Relaxed structures from a DFT study of these cases:
- tetrakis(dimethylamido)hafnium adsorbed on a full inhibitor layer of ethanol (bound by EtOH → C2H5O* + ½ H2; 4.7 per nm²) on bare Cu(111)
- the reaction [C2H5O]* + Hf(NMe2)4 → NMe2* + [C2H5O]Hf(NMe2)3 (Hf(NMe2)4 = tetrakis(dimethylamido)hafnium) at a full inhibitor layer of ethanol (bound by EtOH → C2H5O* + ½ H2; 4.7 per nm²) on bare Cu(111)
- the reaction Hf(NMe2)4 → Hf(NMe2)3* + NMe2* (Hf(NMe2)4 = tetrakis(dimethylamido)hafnium) at a full inhibitor layer of ethanol (bound by EtOH → C2H5O* + ½ H2; 4.7 per nm²) on bare Cu(111)
- the reaction Hf(NMe2)4 → C8H23HfN4* + H* (by C-H scission; Hf(NMe2)4 = tetrakis(dimethylamido)hafnium) at a full inhibitor layer of ethanol (bound by EtOH → C2H5O* + ½ H2; 4.7 per nm²) on bare Cu(111)
- tetrakis(dimethylamido)hafnium adsorbed on a full inhibitor layer of ethanol (bound by EtOH → C2H5O* + ½ H2; 4.7 per nm²), less one molecule per cell, on bare Cu(111)
- the reaction [C2H5O]* + Hf(NMe2)4 → NMe2* + [C2H5O]Hf(NMe2)3 (Hf(NMe2)4 = tetrakis(dimethylamido)hafnium) at a full inhibitor layer of ethanol (bound by EtOH → C2H5O* + ½ H2; 4.7 per nm²), less one molecule per cell, on bare Cu(111)
- the reaction Hf(NMe2)4 → Hf(NMe2)3* + NMe2* (Hf(NMe2)4 = tetrakis(dimethylamido)hafnium) at a full inhibitor layer of ethanol (bound by EtOH → C2H5O* + ½ H2; 4.7 per nm²), less one molecule per cell, on bare Cu(111)
- the reaction Hf(NMe2)4 → C8H23HfN4* + H* (by C-H scission; Hf(NMe2)4 = tetrakis(dimethylamido)hafnium) at a full inhibitor layer of ethanol (bound by EtOH → C2H5O* + ½ H2; 4.7 per nm²), less one molecule per cell, on bare Cu(111)

They can include metastable forms and reference structures, such as a clean host or a free molecule. Learned potentials proposed many of the starting structures, and made any amorphous part.

A slab (C20Cu108H54HfN4O6), relaxed in r2SCAN+rVV10 with the first 54 atoms held:
193
Lattice="13.0813 0 0 -6.5407 11.3288 0 0 0 27.5" pbc="T T F"
Cu 2.907 0 6
Cu 7.267 0 6
Cu 11.628 0 6
Cu 0.727 1.259 6
Cu 5.087 1.259 6
Cu 9.448 1.259 6
Cu -1.454 2.518 6
Cu 2.907 2.518 6
Cu 7.267 2.518 6
Cu 0.727 3.776 6
Cu 5.087 3.776 6
Cu 9.448 3.776 6
Cu -1.454 5.035 6
Cu 2.907 5.035 6
Cu 7.267 5.035 6
Cu -3.634 6.294 6
Cu 0.727 6.294 6
Cu 5.087 6.294 6
Cu -1.454 7.553 6
Cu 2.907 7.553 6
Cu 7.267 7.553 6
Cu -3.634 8.811 6
Cu 0.727 8.811 6
Cu 5.087 8.811 6
Cu -5.814 10.07 6
Cu -1.453 10.07 6
Cu 2.907 10.07 6
Cu 1.454 0 8.055
Cu 5.814 0 8.055
Cu 10.174 0 8.055
Cu -0.727 1.259 8.055
Cu 3.634 1.259 8.055
Cu 7.994 1.259 8.055
Cu 1.454 2.518 8.055
Cu 5.814 2.518 8.055
Cu 10.174 2.518 8.055
Cu -0.727 3.776 8.055
Cu 3.634 3.776 8.055
Cu 7.994 3.776 8.055
Cu -2.907 5.035 8.055
Cu 1.454 5.035 8.055
Cu 5.814 5.035 8.055
Cu -0.727 6.294 8.055
Cu 3.634 6.294 8.055
Cu 7.994 6.294 8.055
Cu -2.907 7.553 8.055
Cu 1.454 7.553 8.055
Cu 5.814 7.553 8.055
Cu -5.087 8.811 8.055
Cu -0.727 8.811 8.055
Cu 3.634 8.811 8.055
Cu -2.907 10.07 8.055
Cu 1.454 10.07 8.055
Cu 5.814 10.07 8.055
Cu 4.351 10.047 10.04
Cu 2.169 1.249 10.126
Cu 6.508 1.24 10.083
Cu 10.898 1.255 10.095
Cu 4.336 2.492 10.093
Cu 8.721 2.506 10.079
Cu 2.164 3.753 10.136
Cu 6.534 3.777 10.099
Cu 10.891 3.775 10.121
Cu -0.007 5.024 10.087
Cu 4.346 5.022 10.062
Cu 8.707 5.01 10.13
Cu -2.199 6.285 10.143
Cu 2.175 6.302 10.112
Cu 6.535 6.286 10.094
Cu 0 7.542 10.115
Cu 8.697 7.521 10.08
Cu 4.335 7.553 10.112
Cu -2.186 8.792 10.072
Cu -0.001 10.035 10.079
Cu -4.379 10.08 10.113
Cu -2.192 11.311 10.12
Cu 2.194 11.318 10.096
Cu 6.538 11.323 10.093
Cu -0.013 2.509 10.164
Cu 2.178 8.788 10.159
Cu 6.543 8.802 10.15
Cu -3.661 8.78 12.036
Cu 9.387 1.21 12.128
Cu 7.231 2.498 12.072
Cu 5.067 3.78 12.094
Cu 2.942 5.025 12.107
Cu 0.782 6.304 12.106
Cu 5.047 6.273 12.068
Cu -1.504 7.516 12.145
Cu 5.058 8.805 12.142
Cu -1.457 10.072 12.094
Cu 0.74 11.316 12.06
Cu 5.05 11.288 12.065
Cu 5.172 1.248 12.163
Cu 0.668 1.269 12.174
Cu 11.626 2.485 12.173
Cu 2.885 2.567 12.195
Cu 0.743 3.748 12.198
Cu 9.392 3.782 12.157
Cu -1.505 5.024 12.154
Cu 7.188 4.954 12.173
Cu -3.619 6.287 12.172
Cu 7.194 7.572 12.182
Cu 0.794 8.818 12.192
Cu 7.258 10.012 12.202
Cu 2.919 10.062 12.155
Cu -3.638 11.245 12.161
Cu 2.908 7.525 12.397
H 4.41 10.12 13.08
O 3.674 1.223 13.475
O 10.07 2.463 13.545
O -0.029 5.127 13.503
O 7.955 6.24 13.509
O -0.787 8.811 13.512
O -5.592 11.326 13.66
H 1.713 9.851 14.33
H 4.285 8.04 14.398
C 3.286 7.579 14.458
H 7.945 1.161 14.63
H -0.663 1.826 14.711
H 3.383 6.504 14.653
H -3.184 9.044 14.69
C 3.694 1.076 14.888
C 9.805 2.192 14.917
H 7.771 2.905 14.859
C 0.047 5.514 14.869
C 7.917 6.147 14.926
H 0.052 6.609 14.92
C -1.036 9.066 14.889
H 5.832 1.086 15.023
H 6.233 4.812 14.953
H 6.024 10.68 14.968
C -6.153 11.306 14.959
H 3.577 0.013 15.132
H -2.052 5.196 15.145
H 5.808 6.523 15.121
H -2.472 7.484 15.122
H -0.949 10.145 15.07
H 10.34 1.275 15.197
C 8.331 2.022 15.184
H 5.094 2.676 15.218
H 8.657 5.399 15.246
H 3.223 10.164 15.185
H 2.833 1.602 15.309
H 1.001 5.165 15.278
H 8.215 7.115 15.349
C -2.403 8.561 15.292
C 2.27 9.62 15.267
C 0.038 1.377 15.42
C 6.538 5.761 15.407
N 2.448 8.202 15.41
C 4.983 1.616 15.459
H 0.92 2.02 15.452
H 10.206 3.01 15.523
H -0.253 8.576 15.479
C -1.113 4.941 15.646
H -5.43 10.842 15.647
H -1.035 3.855 15.693
H 2.688 3.834 15.844
H 4.011 4.984 16.066
H 1.702 10.027 16.109
H 8.144 1.865 16.251
H -2.606 8.764 16.348
H -0.425 1.364 16.413
H 5.014 1.496 16.546
H 6.517 5.653 16.495
C 3.249 4.409 16.601
H 4.751 9.378 16.62
H -1.143 5.33 16.668
H 6.224 8.439 16.895
H 3.777 3.684 17.239
Hf 2.626 7.298 17.269
N 2.389 5.273 17.383
H -0.19 7.329 17.432
C 5.305 8.812 17.374
H 0.8 3.882 17.518
N 4.5 7.731 17.902
H -0.573 8.934 18.064
C 1.442 4.505 18.16
H 5.611 9.516 18.163
C -0.048 7.994 18.295
H 6.165 6.581 18.525
N 1.361 8.21 18.556
H 0.796 5.163 18.747
H 1.954 3.824 18.858
C 5.21 6.971 18.91
H 4.611 6.121 19.246
H -0.559 7.528 19.15
H 1.131 10.082 19.508
C 1.582 9.092 19.678
H 5.446 7.589 19.789
H 2.652 9.231 19.842
H 1.142 8.691 20.603

A slab (C12Cu108H30O6), relaxed in r2SCAN+rVV10 with the first 54 atoms held:
156
Lattice="13.0813 0 0 -6.5407 11.3288 0 0 0 25" pbc="T T F"
Cu 2.907 0 6
Cu 7.267 0 6
Cu 11.628 0 6
Cu 0.727 1.259 6
Cu 5.087 1.259 6
Cu 9.448 1.259 6
Cu -1.454 2.518 6
Cu 2.907 2.518 6
Cu 7.267 2.518 6
Cu 0.727 3.776 6
Cu 5.087 3.776 6
Cu 9.448 3.776 6
Cu -1.454 5.035 6
Cu 2.907 5.035 6
Cu 7.267 5.035 6
Cu -3.634 6.294 6
Cu 0.727 6.294 6
Cu 5.087 6.294 6
Cu -1.454 7.553 6
Cu 2.907 7.553 6
Cu 7.267 7.553 6
Cu -3.634 8.811 6
Cu 0.727 8.811 6
Cu 5.087 8.811 6
Cu -5.814 10.07 6
Cu -1.453 10.07 6
Cu 2.907 10.07 6
Cu 1.454 0 8.056
Cu 5.814 0 8.056
Cu 10.174 0 8.056
Cu -0.727 1.259 8.056
Cu 3.634 1.259 8.056
Cu 7.994 1.259 8.056
Cu 1.454 2.518 8.056
Cu 5.814 2.518 8.056
Cu 10.174 2.518 8.056
Cu -0.727 3.776 8.056
Cu 3.634 3.776 8.056
Cu 7.994 3.776 8.056
Cu -2.907 5.035 8.056
Cu 1.454 5.035 8.056
Cu 5.814 5.035 8.056
Cu -0.727 6.294 8.056
Cu 3.634 6.294 8.056
Cu 7.994 6.294 8.056
Cu -2.907 7.553 8.056
Cu 1.454 7.553 8.056
Cu 5.814 7.553 8.056
Cu -5.087 8.811 8.056
Cu -0.727 8.811 8.056
Cu 3.634 8.811 8.056
Cu -2.907 10.07 8.056
Cu 1.454 10.07 8.056
Cu 5.814 10.07 8.056
Cu 2.171 1.247 10.127
Cu 6.517 1.238 10.086
Cu 10.897 1.26 10.095
Cu 4.341 2.495 10.087
Cu 8.729 2.506 10.086
Cu 2.168 3.75 10.128
Cu 6.541 3.777 10.101
Cu 10.898 3.776 10.126
Cu -0.015 5.025 10.09
Cu 4.354 5.023 10.068
Cu 8.709 5.011 10.132
Cu 2.161 6.287 10.082
Cu 6.539 6.285 10.099
Cu -0.008 7.541 10.119
Cu 4.358 7.54 10.071
Cu 8.7 7.522 10.084
Cu -2.187 8.794 10.079
Cu 2.156 8.799 10.109
Cu -0.007 10.04 10.084
Cu 4.356 10.05 10.065
Cu -4.38 10.083 10.125
Cu -2.192 11.31 10.12
Cu 2.19 11.326 10.094
Cu 6.541 11.324 10.092
Cu -0.01 2.507 10.157
Cu -2.198 6.283 10.16
Cu 6.553 8.81 10.151
Cu -3.669 8.788 12.048
Cu 5.173 1.261 12.147
Cu 7.243 2.498 12.076
Cu 5.07 3.786 12.089
Cu 9.398 3.787 12.149
Cu 2.941 5.041 12.099
Cu 0.792 6.305 12.117
Cu 5.039 6.289 12.1
Cu 2.928 7.542 12.125
Cu 5.044 8.787 12.122
Cu 2.917 10.037 12.124
Cu -1.454 10.076 12.106
Cu 0.744 11.314 12.078
Cu 5.041 11.268 12.056
Cu 9.402 1.169 12.152
Cu 0.677 1.27 12.164
Cu 11.626 2.482 12.174
Cu 2.886 2.571 12.18
Cu 0.739 3.75 12.177
Cu -1.489 5.029 12.187
Cu 7.186 4.962 12.184
Cu -3.62 6.289 12.188
Cu -1.507 7.514 12.158
Cu 7.195 7.584 12.172
Cu 0.816 8.808 12.198
Cu 7.22 10.031 12.24
Cu -3.637 11.241 12.174
O 3.681 1.236 13.464
O 10.055 2.473 13.527
O 0.058 5.093 13.535
O 7.931 6.269 13.51
O -0.739 8.801 13.492
O 0.842 0.049 13.694
H 7.77 1.527 14.691
H -0.426 2.207 14.714
H 5.589 11.099 14.704
H 7.859 3.29 14.833
H -2.915 9.699 14.788
C 0.079 0.12 14.887
C 3.821 1.235 14.879
C 9.773 2.303 14.912
H 5.061 2.985 14.945
C 0.384 5.292 14.91
C 7.818 6.328 14.928
H 5.727 6.838 14.948
C -0.884 8.976 14.896
H 6.05 5.102 15.028
H 0.953 6.225 15.004
H -2.768 7.953 15.002
H 4.632 0.547 15.148
H 3.333 3.322 15.105
H 10.193 1.342 15.234
C 8.287 2.35 15.196
H 1.04 4.475 15.236
H -0.441 9.942 15.171
H 2.894 0.845 15.312
H 8.153 7.317 15.261
C -2.342 8.916 15.294
C 0.052 1.534 15.435
C 4.127 2.625 15.388
H 8.498 5.581 15.361
H -1.556 6.091 15.37
C 6.394 6.08 15.372
H -0.311 8.193 15.408
H 10.283 3.095 15.47
H 1.064 1.901 15.614
H -6.017 10.763 15.623
H -1.369 4.372 15.739
C -0.865 5.339 15.757
H 8.098 2.274 16.27
H -0.507 1.579 16.375
H -2.462 9.038 16.374
H 4.232 2.631 16.476
H 6.315 6.116 16.461
H -0.624 5.584 16.795

A slab (C12Cu108H30O6), relaxed in r2SCAN+rVV10 with the first 54 atoms held:
156
Lattice="13.0813 0 0 -6.5407 11.3288 0 0 0 25" pbc="T T F"
Cu 2.907 0 6
Cu 7.267 0 6
Cu 11.628 0 6
Cu 0.727 1.259 6
Cu 5.087 1.259 6
Cu 9.448 1.259 6
Cu -1.454 2.518 6
Cu 2.907 2.518 6
Cu 7.267 2.518 6
Cu 0.727 3.776 6
Cu 5.087 3.776 6
Cu 9.448 3.776 6
Cu -1.454 5.035 6
Cu 2.907 5.035 6
Cu 7.267 5.035 6
Cu -3.634 6.294 6
Cu 0.727 6.294 6
Cu 5.087 6.294 6
Cu -1.454 7.553 6
Cu 2.907 7.553 6
Cu 7.267 7.553 6
Cu -3.634 8.811 6
Cu 0.727 8.811 6
Cu 5.087 8.811 6
Cu -5.814 10.07 6
Cu -1.453 10.07 6
Cu 2.907 10.07 6
Cu 1.454 0 8.056
Cu 5.814 0 8.056
Cu 10.174 0 8.056
Cu -0.727 1.259 8.056
Cu 3.634 1.259 8.056
Cu 7.994 1.259 8.056
Cu 1.454 2.518 8.056
Cu 5.814 2.518 8.056
Cu 10.174 2.518 8.056
Cu -0.727 3.776 8.056
Cu 3.634 3.776 8.056
Cu 7.994 3.776 8.056
Cu -2.907 5.035 8.056
Cu 1.454 5.035 8.056
Cu 5.814 5.035 8.056
Cu -0.727 6.294 8.056
Cu 3.634 6.294 8.056
Cu 7.994 6.294 8.056
Cu -2.907 7.553 8.056
Cu 1.454 7.553 8.056
Cu 5.814 7.553 8.056
Cu -5.087 8.811 8.056
Cu -0.727 8.811 8.056
Cu 3.634 8.811 8.056
Cu -2.907 10.07 8.056
Cu 1.454 10.07 8.056
Cu 5.814 10.07 8.056
Cu 2.173 1.236 10.08
Cu 6.516 1.24 10.093
Cu 10.904 1.228 10.131
Cu -0.026 2.527 10.12
Cu 4.364 2.489 10.093
Cu 8.722 2.505 10.099
Cu 10.878 3.749 10.108
Cu 2.17 3.774 10.092
Cu 6.545 3.778 10.087
Cu 0.007 5.03 10.089
Cu 4.331 5.02 10.101
Cu 8.72 5.039 10.134
Cu -2.205 6.299 10.111
Cu 2.179 6.272 10.101
Cu 6.535 6.261 10.09
Cu -0.008 7.517 10.132
Cu 8.725 7.538 10.108
Cu 4.369 7.559 10.112
Cu -2.18 8.809 10.113
Cu 2.179 8.793 10.063
Cu 6.526 8.805 10.089
Cu -0.021 10.047 10.091
Cu -4.375 10.059 10.134
Cu 4.369 10.063 10.137
Cu -2.187 11.305 10.104
Cu 2.179 11.324 10.082
Cu 6.51 11.316 10.104
Cu -1.452 5.013 12.045
Cu 9.366 1.218 12.141
Cu 0.738 1.268 12.073
Cu 2.909 2.513 12.072
Cu 7.228 2.481 12.081
Cu 5.076 3.754 12.11
Cu 5.073 6.269 12.121
Cu 7.214 7.527 12.053
Cu 2.907 7.551 12.105
Cu -3.684 8.837 12.133
Cu 0.755 8.805 12.121
Cu 2.856 10.024 12.089
Cu -5.785 10.069 12.136
Cu 0.731 11.304 12.092
Cu 2.855 0.027 12.159
Cu 5.098 1.285 12.185
Cu -1.449 2.542 12.2
Cu 0.698 3.711 12.16
Cu 9.431 3.734 12.151
Cu 2.983 5.022 12.187
Cu 7.183 5.021 12.182
Cu 0.735 6.331 12.178
Cu 9.423 6.271 12.22
Cu -1.363 7.537 12.168
Cu 5.029 8.728 12.235
Cu -1.387 10.042 12.166
Cu 5.05 11.328 12.229
O 1.45 4.988 13.49
O -2.825 7.663 13.498
O 5.904 10.006 13.543
O -2.23 11.282 13.532
O 10.729 1.389 13.59
O 8.603 4.862 13.595
H 8.429 0.608 14.696
H 0.109 0.959 14.747
H 7.723 2.67 14.807
H -5.075 11.167 14.767
C 4.306 0.158 14.938
H 6.414 3.856 14.877
H -0.704 4.337 14.934
C 1.369 4.925 14.909
H 8.06 7.632 14.937
C -2.877 7.683 14.916
C 6.076 10.216 14.939
H 6.294 0.936 15.036
C 10.377 1.471 14.964
C 8.393 4.701 14.988
H -0.43 6.086 15.013
H -4.33 9.249 15.009
H 3.826 1.124 15.145
H 3.118 10.764 15.121
C 0.484 0.037 15.204
H 10.012 2.483 15.173
H 1.757 3.952 15.235
C 9.315 0.453 15.316
C 7.399 3.6 15.28
H 2.013 5.709 15.326
H -2.719 6.665 15.29
H -2.055 8.309 15.289
H -0.34 10.513 15.256
C -0.063 5.117 15.359
H 8.028 5.646 15.406
C -4.21 8.226 15.368
H 6.455 9.291 15.388
H 5.099 10.418 15.388
H -2.846 10.707 15.409
C 5.71 0.134 15.489
H 9.358 4.484 15.466
H 11.274 1.319 15.575
H 0.61 0.203 16.278
H 9.025 0.535 16.366
H 7.306 3.428 16.356
H -0.14 5.079 16.449
H -4.306 8.216 16.457
H 5.711 0.275 16.573

A slab (C20Cu108H54HfN4O6), relaxed in r2SCAN+rVV10 with the first 54 atoms held:
193
Lattice="13.0813 0 0 -6.5407 11.3288 0 0 0 27.5" pbc="T T F"
Cu 2.907 0 6
Cu 7.267 0 6
Cu 11.628 0 6
Cu 0.727 1.259 6
Cu 5.087 1.259 6
Cu 9.448 1.259 6
Cu -1.454 2.518 6
Cu 2.907 2.518 6
Cu 7.267 2.518 6
Cu 0.727 3.776 6
Cu 5.087 3.776 6
Cu 9.448 3.776 6
Cu -1.454 5.035 6
Cu 2.907 5.035 6
Cu 7.267 5.035 6
Cu -3.634 6.294 6
Cu 0.727 6.294 6
Cu 5.087 6.294 6
Cu -1.454 7.553 6
Cu 2.907 7.553 6
Cu 7.267 7.553 6
Cu -3.634 8.811 6
Cu 0.727 8.811 6
Cu 5.087 8.811 6
Cu -5.814 10.07 6
Cu -1.453 10.07 6
Cu 2.907 10.07 6
Cu 1.454 0 8.055
Cu 5.814 0 8.055
Cu 10.174 0 8.055
Cu -0.727 1.259 8.055
Cu 3.634 1.259 8.055
Cu 7.994 1.259 8.055
Cu 1.454 2.518 8.055
Cu 5.814 2.518 8.055
Cu 10.174 2.518 8.055
Cu -0.727 3.776 8.055
Cu 3.634 3.776 8.055
Cu 7.994 3.776 8.055
Cu -2.907 5.035 8.055
Cu 1.454 5.035 8.055
Cu 5.814 5.035 8.055
Cu -0.727 6.294 8.055
Cu 3.634 6.294 8.055
Cu 7.994 6.294 8.055
Cu -2.907 7.553 8.055
Cu 1.454 7.553 8.055
Cu 5.814 7.553 8.055
Cu -5.087 8.811 8.055
Cu -0.727 8.811 8.055
Cu 3.634 8.811 8.055
Cu -2.907 10.07 8.055
Cu 1.454 10.07 8.055
Cu 5.814 10.07 8.055
Cu 8.722 0.017 10.073
Cu 2.182 1.232 10.098
Cu 6.509 1.243 10.087
Cu 10.908 1.243 10.131
Cu -0.042 2.508 10.123
Cu 4.352 2.482 10.108
Cu 8.712 2.524 10.095
Cu 10.866 3.742 10.131
Cu 2.166 3.758 10.078
Cu 6.53 3.782 10.09
Cu -0.007 5.016 10.062
Cu 4.342 5.016 10.073
Cu 8.716 5.032 10.148
Cu -2.197 6.284 10.11
Cu 2.193 6.291 10.103
Cu 6.523 6.266 10.091
Cu 0 7.546 10.135
Cu 8.726 7.531 10.108
Cu -2.179 8.794 10.106
Cu 2.179 8.785 10.096
Cu 6.529 8.803 10.084
Cu -4.365 10.049 10.143
Cu 0.011 10.023 10.113
Cu 4.377 10.056 10.093
Cu -2.184 11.31 10.092
Cu 6.538 11.318 10.085
Cu 4.331 7.56 10.156
Cu 2.916 10.117 12.014
Cu 7.287 0.021 12.073
Cu 11.64 0.017 12.127
Cu 0.745 1.277 12.098
Cu 9.405 1.258 12.133
Cu 2.884 2.527 12.12
Cu 7.209 2.501 12.074
Cu 0.734 3.744 12.146
Cu 5.036 3.762 12.115
Cu -1.412 4.986 12.072
Cu 2.892 4.99 12.12
Cu 0.729 6.192 12.07
Cu 5.03 6.249 12.119
Cu 7.213 7.519 12.053
Cu -1.39 10.037 12.091
Cu -5.787 10.061 12.14
Cu 2.863 0.015 12.176
Cu 5.09 1.297 12.21
Cu 9.425 3.763 12.191
Cu 7.148 5.025 12.186
Cu 9.446 6.272 12.204
Cu -1.354 7.511 12.158
Cu 5.053 8.726 12.189
Cu -3.693 8.82 12.154
Cu 0.786 8.845 12.246
Cu -1.405 2.501 12.283
Cu 2.876 7.498 12.285
O -2.797 7.656 13.516
O 5.831 10.061 13.531
O -2.164 11.211 13.511
O 8.537 4.909 13.596
O 10.269 2.161 13.705
N 1.844 8.267 13.847
H 3.237 9.856 14.07
H 0.498 6.671 14.201
H 7.631 2.571 14.542
H 10.712 0.351 14.583
H 0.013 10.233 14.63
C 2.597 9.2 14.678
C 10.182 1.277 14.822
H 1.102 4.464 14.812
H 3.911 6.327 14.843
C 1.103 7.401 14.755
H -5.046 11.088 14.76
H 0.127 0.866 14.879
H 6.417 3.811 14.899
H 5.627 5.907 14.895
C -2.923 7.391 14.908
H 8.015 7.431 14.853
C 6.118 10.112 14.924
C -2.018 10.837 14.874
H 9.128 1.001 14.972
C 8.45 4.516 14.957
H -2.403 9.822 14.989
H -1.304 4.446 15.13
H -2.828 6.316 15.071
H 6.375 0.57 15.203
C 7.409 3.443 15.171
H 3.737 3.702 15.179
H 6.55 9.153 15.224
C -6.014 11.245 15.248
H 3.015 2.099 15.277
H 4.781 2.294 15.274
H 9.436 4.161 15.271
H -4.323 8.978 15.283
H 1.938 9.844 15.276
C -0.568 10.886 15.29
C 4.827 6.454 15.428
H 1.768 6.847 15.429
H 5.097 7.519 15.381
C -4.251 7.897 15.417
H -2.092 7.873 15.44
H 0.412 7.987 15.383
H 3.254 8.66 15.373
H 3.91 0.168 15.492
H 5.18 10.229 15.481
H 8.198 5.395 15.561
C 3.843 2.718 15.661
C 0.722 4.275 15.83
H -0.672 5.899 15.927
H 11.777 2.163 15.975
H 0.735 3.184 15.965
C -0.686 4.811 15.957
C 10.742 1.849 16.106
H 7.382 3.118 16.216
H 0.686 -0.001 16.327
H -0.441 10.546 16.322
H 10.166 2.704 16.457
H -4.386 7.668 16.478
O 1.571 4.88 16.774
N 4.652 5.992 16.781
H 10.713 1.081 16.885
H -1.144 4.502 16.899
N 3.835 2.842 17.107
H 6.728 5.681 17.093
H 3.26 0.856 17.566
H 5.006 1.148 17.577
Hf 3.299 4.721 17.626
C 5.853 6.142 17.576
C 4.033 1.603 17.812
H 6.096 7.199 17.769
H 5.741 5.658 18.556
H 3.998 1.775 18.89
H 1.559 3.443 19.319
N 3.115 4.83 19.649
C 2.021 4.009 20.138
H 4.499 6.256 20.319
H 1.229 4.614 20.603
C 3.717 5.603 20.71
H 2.363 3.275 20.883
H 2.977 6.241 21.215
H 4.168 4.96 21.48

A slab (C20Cu108H54HfN4O6), relaxed in r2SCAN+rVV10 with the first 54 atoms held:
193
Lattice="13.0813 0 0 -6.5407 11.3288 0 0 0 27.5" pbc="T T F"
Cu 2.907 0 6
Cu 7.267 0 6
Cu 11.628 0 6
Cu 0.727 1.259 6
Cu 5.087 1.259 6
Cu 9.448 1.259 6
Cu -1.454 2.518 6
Cu 2.907 2.518 6
Cu 7.267 2.518 6
Cu 0.727 3.776 6
Cu 5.087 3.776 6
Cu 9.448 3.776 6
Cu -1.454 5.035 6
Cu 2.907 5.035 6
Cu 7.267 5.035 6
Cu -3.634 6.294 6
Cu 0.727 6.294 6
Cu 5.087 6.294 6
Cu -1.454 7.553 6
Cu 2.907 7.553 6
Cu 7.267 7.553 6
Cu -3.634 8.811 6
Cu 0.727 8.811 6
Cu 5.087 8.811 6
Cu -5.814 10.07 6
Cu -1.453 10.07 6
Cu 2.907 10.07 6
Cu 1.454 0 8.055
Cu 5.814 0 8.055
Cu 10.174 0 8.055
Cu -0.727 1.259 8.055
Cu 3.634 1.259 8.055
Cu 7.994 1.259 8.055
Cu 1.454 2.518 8.055
Cu 5.814 2.518 8.055
Cu 10.174 2.518 8.055
Cu -0.727 3.776 8.055
Cu 3.634 3.776 8.055
Cu 7.994 3.776 8.055
Cu -2.907 5.035 8.055
Cu 1.454 5.035 8.055
Cu 5.814 5.035 8.055
Cu -0.727 6.294 8.055
Cu 3.634 6.294 8.055
Cu 7.994 6.294 8.055
Cu -2.907 7.553 8.055
Cu 1.454 7.553 8.055
Cu 5.814 7.553 8.055
Cu -5.087 8.811 8.055
Cu -0.727 8.811 8.055
Cu 3.634 8.811 8.055
Cu -2.907 10.07 8.055
Cu 1.454 10.07 8.055
Cu 5.814 10.07 8.055
Cu 8.721 0.006 10.076
Cu 2.186 1.235 10.09
Cu 6.526 1.253 10.103
Cu 10.898 1.251 10.126
Cu -0.03 2.507 10.104
Cu 4.364 2.503 10.122
Cu 8.701 2.514 10.109
Cu 2.171 3.764 10.065
Cu 6.532 3.765 10.105
Cu 10.876 3.756 10.087
Cu -0.007 5.019 10.061
Cu 4.362 5.007 10.099
Cu -2.194 6.293 10.088
Cu 2.195 6.289 10.093
Cu 6.529 6.272 10.087
Cu 0.001 7.547 10.126
Cu -4.358 7.551 10.091
Cu -2.185 8.802 10.113
Cu 2.169 8.782 10.104
Cu 6.528 8.81 10.091
Cu -0.001 10.017 10.128
Cu 4.373 10.058 10.091
Cu -2.181 11.304 10.091
Cu 6.531 11.319 10.09
Cu 8.714 5.032 10.156
Cu 4.33 7.562 10.151
Cu -4.373 10.06 10.154
Cu 2.912 10.092 12.023
Cu 11.621 0.038 12.132
Cu 0.739 1.288 12.095
Cu 5.071 1.259 12.137
Cu 2.873 2.539 12.105
Cu 7.246 2.457 12.15
Cu 0.734 3.761 12.118
Cu -1.426 5.018 12.06
Cu 2.892 5.005 12.107
Cu 0.723 6.2 12.062
Cu 5.043 6.284 12.112
Cu -1.365 7.526 12.132
Cu 7.232 7.527 12.066
Cu -3.686 8.844 12.15
Cu 0.744 11.309 12.078
Cu 2.849 0.034 12.182
Cu 9.395 1.196 12.151
Cu -1.382 2.53 12.187
Cu 5.012 3.775 12.203
Cu 9.436 3.823 12.16
Cu 7.242 5.08 12.171
Cu 9.421 6.26 12.18
Cu 5.049 8.736 12.183
Cu -1.389 10.028 12.151
Cu -5.794 10.07 12.166
Cu 2.879 7.5 12.282
Cu 0.771 8.807 12.286
O 10.143 2.473 13.488
O 6.567 3.758 13.535
O -2.836 7.599 13.468
O 5.77 10.087 13.521
O -2.18 11.28 13.526
N 1.816 8.17 13.873
H 3.031 9.901 14.114
H 0.592 6.464 14.23
C 2.537 9.119 14.712
H 2.798 3.725 14.804
C 1.193 7.206 14.775
C 4.464 0.125 14.931
H 6.586 0.493 14.909
H 0.047 0.883 14.922
C 10.176 2.373 14.905
C 6.639 3.92 14.943
H 6.135 6.012 14.897
C -2.747 7.611 14.886
C 5.885 10.179 14.933
H -5.204 11.006 14.925
H -1.312 3.803 15.138
H 1.14 4.223 15.145
H -4.711 8.437 15.132
H 4.176 1.155 15.178
H 10.778 1.497 15.178
H 7.692 4.063 15.223
H 4.751 4.949 15.191
H -2.155 6.745 15.203
H 8.426 6.671 15.205
H -2.202 8.513 15.194
H -0.397 10.128 15.153
H 9.155 2.197 15.267
H 10.145 4.495 15.253
H 3.318 8.612 15.299
H 6.18 9.196 15.324
C -6.194 11.241 15.329
H 1.637 2.545 15.423
H 6.291 2.993 15.421
C 5.813 5.099 15.408
H 1.957 6.659 15.355
H 1.861 9.63 15.414
H 4.9 10.417 15.356
H -2.797 10.784 15.423
C -0.671 11.158 15.405
C 1.958 3.594 15.511
C 10.759 3.627 15.516
C -4.13 7.585 15.497
H 0.523 7.705 15.493
H -6.121 11.325 16.417
H 5.931 5.243 16.485
H -0.584 11.292 16.487
H 10.808 3.548 16.606
H -4.086 7.633 16.588
H 4.267 3.094 16.794
N 2.323 3.936 16.869
H -2.378 5.863 17.341
H 4.402 7.676 17.279
H 3.002 1.992 17.36
C 3.339 3.041 17.384
O -0.34 5.874 17.48
H -1.647 7.438 17.649
H 2.331 9.064 17.705
C -1.583 6.369 17.902
Hf 1.459 5.385 18.023
H 4.458 6.059 17.994
C 4.062 7.068 18.133
N 2.621 7.034 18.237
H 3.586 3.289 18.421
H 0.969 8.3 18.537
C 2.063 8.345 18.493
H 4.521 7.49 19.04
H 0.447 2.929 19.114
C -1.801 6.174 19.391
H 2.42 8.758 19.449
H -1.764 5.113 19.646
H -2.775 6.569 19.692
N 1.433 4.615 19.902
H -1.027 6.686 19.969
C 0.787 3.33 20.076
H 1.472 2.588 20.513
H -0.092 3.394 20.737
H 2.395 6.116 20.993
C 1.897 5.16 21.157
H 2.61 4.482 21.651
H 1.068 5.321 21.864
